Relaxed crystal structures

Tl2HgSnSe4 (I-42m), relaxed in r2SCAN:
{"group": "I-42m", "cell": {"a": 8.148, "c": 6.987}, "sites": [["Tl", "4c", 0, 0.5, 0], ["Hg", "2a", 0, 0, 0], ["Sn", "2b", 0, 0, 0.5], ["Se", "8i", 0.172, 0.172, 0.269]]}

Rb2HgSnTe4 (I-42m), relaxed in r2SCAN:
{"group": "I-42m", "cell": {"a": 8.932, "c": 7.501}, "sites": [["Rb", "4c", 0, 0.5, 0], ["Hg", "2a", 0, 0, 0], ["Sn", "2b", 0, 0, 0.5], ["Te", "8i", 0.1693, 0.1693, 0.2625]]}

K2HgSnSe4 (I-42m), relaxed in r2SCAN:
{"group": "I-42m", "cell": {"a": 8.119, "c": 7.051}, "sites": [["K", "4c", 0, 0.5, 0], ["Hg", "2a", 0, 0, 0], ["Sn", "2b", 0, 0, 0.5], ["Se", "8i", 0.1715, 0.1715, 0.2692]]}

K2HgSnTe4 (I-42m), relaxed in r2SCAN:
{"group": "I-42m", "cell": {"a": 8.707, "c": 7.42}, "sites": [["K", "4c", 0, 0.5, 0], ["Hg", "2a", 0, 0, 0], ["Sn", "2b", 0, 0, 0.5], ["Te", "8i", 0.1749, 0.1749, 0.2626]]}

Li2HgSnTe4 (I-42m), relaxed in r2SCAN:
{"group": "I-42m", "cell": {"a": 6.404, "c": 12.874}, "sites": [["Li", "4d", 0, 0.5, 0.25], ["Hg", "2a", 0, 0, 0], ["Sn", "2b", 0, 0, 0.5], ["Te", "8i", 0.2437, 0.2437, 0.3695]]}

Rb2HgSnSe4 (I-42m), relaxed in r2SCAN:
{"group": "I-42m", "cell": {"a": 8.369, "c": 7.127}, "sites": [["Rb", "4c", 0, 0.5, 0], ["Hg", "2a", 0, 0, 0], ["Sn", "2b", 0, 0, 0.5], ["Se", "8i", 0.1652, 0.1652, 0.2688]]}

Cs2HgSnSe4 (I-42m), relaxed in r2SCAN:
{"group": "I-42m", "cell": {"a": 8.691, "c": 7.267}, "sites": [["Cs", "4c", 0, 0.5, 0], ["Hg", "2a", 0, 0, 0], ["Sn", "2b", 0, 0, 0.5], ["Se", "8i", 0.1571, 0.1571, 0.2688]]}

Li2HgSnSe4 (I-42m), relaxed in r2SCAN:
{"group": "I-42m", "cell": {"a": 5.95, "c": 11.861}, "sites": [["Li", "4d", 0, 0.5, 0.25], ["Hg", "2a", 0, 0, 0], ["Sn", "2b", 0, 0, 0.5], ["Se", "8i", 0.2392, 0.2392, 0.3687]]}

Tl2HgSnS4 (I-42m), relaxed in r2SCAN:
{"group": "I-42m", "cell": {"a": 7.878, "c": 6.801}, "sites": [["Tl", "4c", 0, 0.5, 0], ["Hg", "2a", 0, 0, 0], ["Sn", "2b", 0, 0, 0.5], ["S", "8i", 0.1667, 0.1667, 0.2723]]}

K2HgSnS4 (I-42m), relaxed in r2SCAN:
{"group": "I-42m", "cell": {"a": 7.798, "c": 6.829}, "sites": [["K", "4c", 0, 0.5, 0], ["Hg", "2a", 0, 0, 0], ["Sn", "2b", 0, 0, 0.5], ["S", "8i", 0.1679, 0.1679, 0.2724]]}
